Relaxed structures from a DFT study of interstitial H in amorphous InGaZnO4

They can include metastable forms and reference structures, such as a clean host or a free molecule. Learned potentials proposed many of the starting structures, and made any amorphous part.

A periodic cell (Ga24HIn24O96Zn24, charge -1), relaxed in r2SCAN:
169
Lattice="12.747 0 0 0 12.747 0 0 0 12.747" pbc="T T T"
In 8.873 1.846 0.105
O 6.989 3.015 0.13
In 7.051 10.181 0.142
O 8.287 12.191 0.116
O 10.188 3.479 0.189
O 3.789 7.053 0.177
O 6.786 5.784 0.305
O 10.441 6.924 0.285
Zn 5.328 1.847 0.532
Ga 10.007 11.466 0.535
O 11.222 0.143 0.621
O 5.972 8.384 0.572
In 3.298 11.635 0.646
O 9.048 9.578 0.667
In 0.077 3.23 0.767
O 1.007 6.699 1.103
O 1.406 12.56 1.115
H 6.321 0.709 1.324
Zn 3.894 8.738 1.278
O 12.389 10.287 1.366
O 3.8 0.814 1.484
Zn 3.39 3.94 1.721
Zn 6.958 7.157 1.682
Zn 6.708 4.276 1.773
O 5.098 3.212 2.119
Zn 10.085 3.953 2.053
Ga 10.327 6.957 2.105
Zn 12.351 12.23 2.13
O 8.684 1.706 2.179
O 1.729 2.972 2.173
Ga 2.103 1.13 2.321
O 7.008 10.402 2.338
In 7.707 12.593 2.346
O 11.605 2.751 2.387
O 3.86 10.454 2.409
O 9.584 11.498 2.474
O 11.241 5.486 2.622
O 8.536 7.288 2.716
In 8.93 9.449 2.837
O 8.327 4.416 2.893
O 3.437 7.802 2.966
O 10.892 8.467 2.98
In 1.515 6.868 3.083
Ga 12.343 9.562 3.054
Zn 5.031 1.495 3.152
O 6.169 6.069 3.183
O 3.018 5.176 3.348
Ga 5.463 10.649 3.317
O 0.547 0.838 3.433
Ga 4.444 6.419 3.667
O 5.859 12.427 3.679
O 1.089 8.845 3.895
O 11.946 11.148 3.909
O 3.19 1.526 3.965
Ga 11.925 2.16 4.084
In 8.415 2.557 4.102
Zn 2.954 9.659 4.124
Ga 7.995 5.896 4.161
O 8.329 0.319 4.544
In 2.305 3.453 4.473
In 10.02 11.792 4.598
In 11.415 5.256 4.681
O 5.076 9.531 4.706
O 6.416 2.059 4.77
O 10.269 3.342 4.801
O 0.523 6.304 4.843
O 8.957 9.87 4.859
Zn 0.387 12.332 4.894
O 0.283 3.446 5.014
O 9.662 6.374 4.987
O 2.348 11.515 4.997
O 11.238 0.801 5.137
Ga 6.616 0.232 5.385
Ga 3.201 0.362 5.403
O 4.447 6.888 5.434
O 7.564 4.542 5.491
O 3.926 3.625 5.799
Zn 5.834 3.607 5.773
O 7.333 7.23 5.814
Ga 5.721 8.217 5.833
In 9.479 8.198 6.047
In 0.567 7.936 6.123
O 11.538 8.947 6.085
O 4.828 12.718 6.092
O 2.214 1.339 6.62
Zn 9.644 3.846 6.641
Zn 3.734 5.53 6.567
O 2.249 9.084 6.617
O 10.121 11.696 6.743
O 11.452 4.936 6.849
Zn 1.848 10.918 6.823
O 0.17 12.025 6.812
Ga 0.223 3.841 6.997
O 1.941 4.549 7.057
Ga 7.294 5.697 7.063
Zn 11.692 10.528 7.109
O 7.12 12.248 7.108
In 10.889 0.866 7.285
O 5.607 4.946 7.359
O 5.52 8.847 7.537
O 9.303 2.128 7.555
O 12.551 2.146 7.601
Ga 8.591 11.341 7.722
In 3.189 2.855 7.82
O 8.4 9.497 7.809
O 10.139 7.248 7.949
Ga 1.044 0.618 7.992
O 8.642 4.781 8.037
In 5.212 12.381 8.083
O 3.441 6.799 8.199
O 0.342 7.193 8.242
In 3.596 8.905 8.253
O 2.209 11.925 8.449
O 4.761 1.667 8.452
Ga 11.592 6.004 8.462
O 7.014 6.794 8.758
Zn 9.975 8.988 8.91
O 0.141 4.504 8.963
O 11.66 9.953 9.012
In 1.828 5.712 9.072
O 11.965 0.317 9.219
In 5.101 5.899 9.183
O 4.594 10.714 9.198
O 1.816 1.837 9.328
In 6.824 8.885 9.283
O 9.388 11.736 9.34
In 8.762 2.877 9.439
O 3.462 4.322 9.392
In 8.915 6.313 9.565
Zn 0.268 8.565 9.712
O 2.142 9.364 9.756
In 12.606 2.534 9.901
O 6.732 3.292 9.981
Ga 11.26 11.521 10.04
O 6.137 0.117 10.109
Ga 5.602 1.895 10.077
O 10.719 3.194 10.141
Ga 2.054 11.211 10.136
O 10.925 6.056 10.226
O 8.845 8.289 10.39
O 5.058 7.889 10.496
O 6.921 10.415 10.742
Zn 8.123 12.267 10.736
Ga 5.183 11.405 10.845
O 8.675 1.367 10.89
O 1.94 6.737 10.915
O 8.682 4.788 10.982
Zn 2.566 1.349 11.095
O 5.355 5.249 11.142
O 0.447 11.352 11.077
Zn 3.14 8.37 11.239
O 3.217 12.211 11.191
Zn 3.803 3.99 11.252
Ga 10.624 4.53 11.436
O 4.381 2.13 11.495
O 12.348 8.403 11.538
Ga 7.002 4.371 11.629
O 10.556 10.788 11.6
O 0.71 1.923 11.853
In 10.233 8.69 11.917
O 12.428 4.718 12.132
Ga 5.475 6.914 12.147
Zn 0.108 0.097 12.314
Zn 12.312 6.636 12.438
Zn 0.605 9.81 12.544
Ga 2.234 6.102 12.621
O 5.226 11.207 12.649
O 2.68 4.348 12.732
O 2.593 9.655 12.676

A periodic cell (Ga24HIn24O96Zn24, charge -1), relaxed in HSE06:
169
Lattice="12.747 0 0 0 12.747 0 0 0 12.747" pbc="T T T"
In 8.833 1.88 0.103
O 6.964 3.022 0.116
In 7.041 10.179 0.136
O 8.269 12.185 0.108
O 10.119 3.509 0.189
O 3.79 7.06 0.156
O 6.768 5.779 0.299
O 10.443 6.957 0.305
Zn 5.309 1.852 0.53
Ga 9.987 11.482 0.522
O 11.237 0.113 0.629
O 5.981 8.38 0.564
In 3.307 11.629 0.641
O 9.037 9.59 0.659
In 0.111 3.222 0.76
O 1.023 6.673 1.124
O 1.43 12.567 1.102
H 6.319 0.702 1.338
Zn 3.898 8.734 1.274
O 12.455 10.271 1.397
O 3.811 0.79 1.506
Zn 3.384 3.942 1.738
Zn 6.956 7.144 1.677
Zn 6.704 4.271 1.766
Zn 10.1 3.974 2.048
O 5.095 3.204 2.118
Ga 10.314 6.976 2.121
Zn 12.375 12.202 2.119
O 8.669 1.696 2.164
O 1.735 2.956 2.15
Ga 2.113 1.127 2.321
O 7.006 10.403 2.333
In 7.707 12.587 2.342
O 11.624 2.768 2.368
O 3.875 10.451 2.409
O 9.573 11.499 2.467
O 11.22 5.507 2.643
O 8.528 7.304 2.718
In 8.926 9.462 2.828
O 8.316 4.409 2.898
O 3.434 7.781 2.957
O 10.883 8.488 2.975
Zn 5.033 1.481 3.147
In 1.519 6.866 3.098
Ga 12.346 9.558 3.074
O 6.165 6.076 3.192
Ga 5.473 10.646 3.324
O 0.554 0.832 3.42
O 3.015 5.165 3.381
Ga 4.441 6.417 3.68
O 5.875 12.42 3.69
O 1.097 8.838 3.903
O 11.939 11.144 3.916
O 3.189 1.539 3.976
Ga 11.948 2.161 4.058
In 8.431 2.545 4.076
Zn 2.948 9.677 4.096
Ga 7.99 5.89 4.16
O 8.339 0.319 4.531
In 2.324 3.452 4.513
In 10.021 11.795 4.588
In 11.399 5.262 4.688
O 5.082 9.525 4.706
O 6.45 2.065 4.776
O 10.26 3.35 4.79
O 0.498 6.323 4.841
O 8.978 9.868 4.849
Zn 0.386 12.334 4.885
O 0.299 3.436 5.005
O 9.654 6.385 4.981
O 2.361 11.527 5.003
O 11.236 0.815 5.115
Ga 6.631 0.243 5.381
Ga 3.211 0.372 5.411
O 4.446 6.888 5.441
O 7.562 4.565 5.505
O 3.942 3.617 5.829
Zn 5.852 3.605 5.787
O 7.332 7.246 5.83
Ga 5.716 8.218 5.844
In 9.486 8.2 6.034
In 0.559 7.93 6.141
O 11.541 8.941 6.103
O 4.841 12.74 6.095
O 2.223 1.335 6.633
Zn 9.624 3.85 6.635
Zn 3.749 5.527 6.588
O 2.215 9.083 6.66
O 10.116 11.717 6.734
O 11.456 4.927 6.842
Zn 1.847 10.927 6.817
O 0.164 12.029 6.797
Ga 0.224 3.834 6.992
O 1.941 4.53 7.048
Ga 7.298 5.715 7.069
Zn 11.679 10.54 7.106
O 7.129 12.256 7.102
In 10.895 0.877 7.258
O 5.614 4.971 7.376
O 9.324 2.137 7.572
O 12.551 2.14 7.592
O 5.505 8.833 7.553
Ga 8.597 11.348 7.72
In 3.183 2.848 7.835
O 8.399 9.509 7.81
O 10.137 7.241 7.937
Ga 1.034 0.612 7.99
O 8.639 4.79 8.039
In 5.232 12.393 8.076
O 3.429 6.8 8.214
O 0.336 7.179 8.248
In 3.586 8.903 8.258
O 4.75 1.659 8.466
Ga 11.59 5.993 8.455
O 2.172 11.915 8.457
O 7.024 6.804 8.772
Zn 9.974 8.975 8.899
O 0.146 4.493 8.954
O 11.652 9.954 9.008
In 1.823 5.703 9.077
O 11.955 0.311 9.204
In 5.101 5.928 9.181
O 4.58 10.742 9.172
O 1.801 1.835 9.322
In 6.835 8.879 9.273
O 9.38 11.739 9.341
In 8.774 2.874 9.447
O 3.453 4.327 9.384
In 8.922 6.312 9.563
Zn 0.264 8.564 9.717
O 2.15 9.361 9.764
In 12.6 2.523 9.886
O 6.748 3.268 9.982
Ga 11.248 11.519 10.029
O 6.141 0.111 10.108
Ga 5.605 1.886 10.079
Ga 2.048 11.206 10.14
O 10.725 3.176 10.158
O 10.919 6.027 10.21
O 8.872 8.28 10.391
O 5.059 7.883 10.491
O 6.903 10.389 10.732
Zn 8.122 12.28 10.737
Ga 5.183 11.394 10.825
O 8.678 1.378 10.903
O 1.93 6.718 10.92
O 8.675 4.792 10.967
Zn 2.564 1.339 11.078
O 5.369 5.254 11.117
O 0.445 11.349 11.076
Zn 3.818 3.999 11.243
Zn 3.134 8.358 11.241
O 3.211 12.204 11.189
Ga 10.62 4.519 11.437
O 4.375 2.131 11.483
O 12.34 8.399 11.543
Ga 7.002 4.373 11.613
O 10.556 10.791 11.598
O 0.698 1.926 11.841
In 10.232 8.701 11.923
Ga 5.477 6.917 12.138
O 12.401 4.714 12.17
Zn 0.112 0.095 12.313
Zn 12.305 6.638 12.477
Zn 0.609 9.807 12.542
Ga 2.24 6.1 12.626
O 5.219 11.193 12.627
O 2.709 4.358 12.735
O 2.602 9.656 12.678

A periodic cell (Ga24HIn24O96Zn24, charge -1), relaxed in r2SCAN:
169
Lattice="12.747 0 0 0 12.747 0 0 0 12.747" pbc="T T T"
O 2.819 4.431 0.047
In 8.726 1.812 0.119
O 6.813 2.896 0.098
O 10.03 3.441 0.231
In 7.044 10.124 0.174
O 10.495 6.923 0.292
O 8.262 12.272 0.252
Zn 5.077 2.043 0.515
O 6.711 5.62 0.476
Ga 10.014 11.508 0.557
O 11.278 0.128 0.682
O 9.061 9.614 0.679
In 3.33 11.636 0.656
In 0.032 3.157 0.788
O 5.965 8.41 0.821
O 1.092 6.712 1.093
O 1.494 12.616 1.126
Zn 3.947 8.725 1.273
O 12.534 10.291 1.409
O 3.94 0.814 1.519
Zn 3.33 3.99 1.841
Zn 6.951 7.072 1.782
Zn 6.718 4.192 1.864
O 1.699 2.947 2.093
Zn 10.084 3.969 2.07
Ga 10.385 6.926 2.108
O 8.243 1.707 2.183
O 5.067 3.225 2.204
Zn 12.429 12.201 2.16
Ga 2.152 1.165 2.35
O 11.515 2.653 2.379
O 7.064 10.427 2.388
O 3.856 10.465 2.423
O 9.696 11.457 2.512
In 7.819 12.472 2.476
O 11.287 5.445 2.629
O 8.591 7.256 2.717
In 8.993 9.397 2.838
O 3.484 7.692 2.88
O 8.347 4.379 2.957
O 10.967 8.447 2.957
In 1.543 6.832 3.1
Ga 12.426 9.534 3.073
Zn 5.065 1.581 3.277
O 6.216 6.011 3.304
Ga 5.47 10.676 3.291
O 0.576 0.825 3.447
O 3.014 5.126 3.487
O 5.908 12.486 3.605
Ga 4.474 6.383 3.706
O 1.171 8.813 3.92
O 3.19 1.583 3.993
O 12.021 11.1 3.953
Ga 11.92 2.12 4.083
In 8.437 2.523 4.141
Ga 8.029 5.874 4.228
Zn 2.989 9.672 4.159
O 8.384 0.259 4.586
In 10.101 11.718 4.646
In 2.303 3.481 4.739
In 11.441 5.216 4.697
O 5.085 9.534 4.655
O 10.271 3.294 4.819
O 6.467 2.051 4.864
O 0.527 6.3 4.858
O 9.001 9.833 4.858
Zn 0.429 12.326 4.92
O 0.224 3.432 4.99
O 9.71 6.367 4.989
O 2.377 11.517 5.021
O 11.255 0.759 5.151
Ga 6.653 0.218 5.407
Ga 3.214 0.369 5.407
O 4.471 6.926 5.442
O 7.67 4.528 5.604
O 7.371 7.229 5.816
Ga 5.758 8.245 5.812
O 4.047 3.608 5.899
Zn 5.951 3.581 5.943
In 9.514 8.179 6.073
O 11.573 8.935 6.111
O 4.854 12.694 6.057
In 0.61 7.922 6.154
O 2.217 1.362 6.6
Zn 3.835 5.511 6.566
Zn 9.581 3.871 6.653
O 2.278 9.083 6.651
O 10.145 11.67 6.778
O 0.203 12.009 6.832
O 1.907 4.4 6.908
O 11.409 4.917 6.868
Zn 1.895 10.909 6.868
Ga 0.162 3.813 7.022
Ga 7.349 5.751 7.143
Zn 11.737 10.515 7.138
O 7.134 12.253 7.125
In 10.85 0.864 7.295
O 5.672 4.985 7.422
O 5.544 8.963 7.46
O 9.269 2.134 7.559
O 12.519 2.114 7.595
Ga 8.597 11.324 7.734
O 8.398 9.494 7.818
In 3.186 2.852 7.863
Ga 1.038 0.624 7.98
O 10.116 7.24 7.968
O 8.666 4.802 8.143
O 3.351 6.726 8.062
In 5.208 12.377 8.074
O 0.305 7.173 8.26
In 3.647 8.848 8.3
O 4.785 1.668 8.433
Ga 11.539 5.993 8.479
O 2.245 11.974 8.458
O 7.033 6.859 8.756
O 0.145 4.481 8.945
Zn 9.995 8.998 8.902
O 11.67 9.972 9.037
In 1.798 5.726 9.075
O 11.946 0.326 9.235
In 5.066 6.005 9.185
O 4.609 10.763 9.219
O 1.789 1.848 9.314
In 6.77 8.922 9.278
O 9.385 11.737 9.349
O 3.433 4.356 9.38
In 8.745 2.885 9.455
In 8.881 6.362 9.679
Zn 0.264 8.574 9.719
O 2.094 9.395 9.729
In 12.566 2.514 9.908
O 6.728 3.285 10.011
O 4.763 8.054 10.044
O 6.143 0.138 10.132
Ga 5.589 1.9 10.078
Ga 2.066 11.221 10.132
Ga 11.253 11.536 10.058
O 10.689 3.191 10.178
O 10.908 6.021 10.253
O 8.948 8.357 10.402
Zn 8.092 12.262 10.709
O 6.922 10.425 10.785
O 8.678 1.34 10.89
O 1.871 6.724 10.929
Ga 5.183 11.44 10.871
Zn 2.521 1.342 11.073
O 8.634 4.808 11.068
O 5.376 5.306 11.12
O 0.465 11.365 11.092
Zn 3.815 4.067 11.235
Zn 3.139 8.402 11.193
O 3.23 12.218 11.209
H 6.908 7.516 11.318
O 4.294 2.17 11.426
Ga 10.559 4.507 11.494
O 12.374 8.413 11.56
O 10.549 10.834 11.631
Ga 6.946 4.351 11.671
O 0.687 1.911 11.841
In 10.28 8.71 11.951
O 12.338 4.666 12.205
Ga 5.712 6.95 12.171
Zn 0.133 0.079 12.339
Zn 12.377 6.606 12.409
Zn 0.663 9.798 12.545
Ga 2.361 6.173 12.624
O 3.916 7.173 12.704
O 2.644 9.677 12.672
O 5.29 11.283 12.693

A periodic cell (Ga24HIn24O96Zn24, charge -1), relaxed in HSE06:
169
Lattice="12.747 0 0 0 12.747 0 0 0 12.747" pbc="T T T"
In 8.695 1.827 0.117
O 6.8 2.906 0.091
O 2.875 4.46 0.055
O 9.998 3.44 0.229
In 7.038 10.113 0.166
O 10.503 6.96 0.322
O 8.266 12.288 0.253
Zn 5.056 2.049 0.513
O 6.71 5.622 0.47
Ga 10.006 11.522 0.55
In 3.342 11.628 0.65
O 11.295 0.107 0.69
O 9.055 9.633 0.674
In 0.017 3.128 0.768
O 5.981 8.407 0.826
O 1.11 6.693 1.113
O 1.515 12.606 1.116
Zn 3.959 8.719 1.272
O 12.571 10.276 1.429
O 3.948 0.796 1.534
Zn 6.955 7.061 1.79
Zn 3.308 3.982 1.861
Zn 6.707 4.19 1.858
O 1.692 2.915 2.017
Zn 10.085 3.978 2.062
Ga 10.376 6.941 2.132
O 8.224 1.698 2.176
O 5.057 3.217 2.197
Zn 12.448 12.18 2.154
Ga 2.156 1.159 2.34
O 11.518 2.66 2.371
O 7.069 10.436 2.38
O 3.873 10.462 2.419
O 9.692 11.46 2.513
In 7.825 12.468 2.475
O 11.261 5.455 2.647
O 8.588 7.276 2.728
In 8.995 9.411 2.832
O 3.489 7.647 2.854
O 8.335 4.374 2.963
O 10.961 8.464 2.964
In 1.552 6.831 3.115
Ga 12.43 9.531 3.087
Zn 5.059 1.578 3.279
O 6.214 6.005 3.312
Ga 5.482 10.675 3.291
O 0.583 0.82 3.436
O 3.004 5.103 3.521
O 5.92 12.482 3.611
Ga 4.47 6.362 3.712
O 1.186 8.812 3.911
O 3.179 1.603 4.001
O 12.017 11.096 3.96
Ga 11.936 2.118 4.065
In 8.446 2.512 4.118
Zn 2.982 9.706 4.135
Ga 8.026 5.865 4.235
O 8.391 0.258 4.574
O 5.089 9.528 4.644
In 10.102 11.72 4.641
In 11.435 5.207 4.699
O 10.256 3.294 4.814
In 2.315 3.48 4.8
O 6.491 2.059 4.864
O 0.503 6.322 4.852
O 9.024 9.828 4.852
Zn 0.427 12.327 4.912
O 0.227 3.429 4.978
O 9.708 6.365 4.985
O 2.39 11.531 5.025
O 11.255 0.766 5.136
Ga 6.662 0.23 5.399
Ga 3.222 0.383 5.411
O 4.472 6.916 5.439
O 7.668 4.547 5.623
O 7.371 7.239 5.823
Ga 5.753 8.24 5.806
O 4.066 3.6 5.942
Zn 5.968 3.582 5.96
In 9.532 8.173 6.053
O 11.58 8.931 6.124
O 4.863 12.718 6.059
In 0.6 7.912 6.171
O 2.224 1.36 6.609
Zn 9.561 3.877 6.649
Zn 3.854 5.512 6.589
O 2.242 9.079 6.682
O 10.137 11.689 6.772
O 0.202 12.006 6.82
O 1.903 4.367 6.886
O 11.411 4.912 6.864
Zn 1.896 10.916 6.86
Ga 0.157 3.808 7.025
Zn 11.722 10.525 7.139
O 7.139 12.267 7.118
Ga 7.355 5.773 7.155
In 10.852 0.875 7.272
O 5.681 5.015 7.444
O 5.518 8.947 7.452
O 9.287 2.143 7.575
O 12.517 2.107 7.586
Ga 8.597 11.338 7.736
O 8.377 9.517 7.834
In 3.182 2.844 7.882
Ga 1.03 0.614 7.976
O 10.108 7.244 7.953
O 3.333 6.716 8.077
In 5.227 12.393 8.067
O 8.663 4.814 8.152
O 0.298 7.161 8.268
In 3.63 8.837 8.293
O 4.774 1.66 8.454
Ga 11.529 5.992 8.467
O 2.221 11.966 8.463
O 7.043 6.88 8.77
O 0.157 4.468 8.935
Zn 9.971 8.992 8.9
O 11.651 9.97 9.034
In 1.789 5.725 9.099
O 11.94 0.318 9.217
In 5.068 6.032 9.187
O 4.62 10.783 9.193
O 1.778 1.841 9.306
In 6.746 8.933 9.255
O 9.379 11.748 9.35
O 3.419 4.358 9.376
In 8.756 2.885 9.46
In 8.883 6.366 9.687
Zn 0.255 8.582 9.724
O 2.097 9.394 9.729
In 12.561 2.498 9.89
O 6.742 3.269 10.013
O 4.755 8.065 10.015
Ga 11.239 11.534 10.046
O 6.149 0.136 10.136
Ga 5.596 1.895 10.086
Ga 2.062 11.218 10.132
O 10.696 3.171 10.186
O 10.899 5.991 10.23
O 8.981 8.338 10.424
Zn 8.094 12.276 10.712
O 6.912 10.405 10.78
O 8.671 1.356 10.899
O 1.875 6.712 10.942
Ga 5.188 11.434 10.855
Zn 2.522 1.334 11.057
O 8.636 4.812 11.064
O 5.394 5.312 11.1
O 0.467 11.359 11.088
Zn 3.833 4.076 11.226
Zn 3.14 8.402 11.187
O 3.231 12.21 11.203
H 6.896 7.536 11.306
O 4.292 2.172 11.42
Ga 10.556 4.49 11.488
O 12.373 8.409 11.569
O 10.553 10.843 11.631
Ga 6.952 4.351 11.66
O 0.668 1.903 11.82
In 10.289 8.725 11.964
O 12.31 4.663 12.235
Ga 5.722 6.945 12.178
Zn 0.14 0.067 12.338
Zn 12.372 6.606 12.456
Zn 0.67 9.795 12.548
Ga 2.378 6.181 12.636
O 3.928 7.187 12.681
O 2.655 9.679 12.673
O 5.289 11.268 12.674
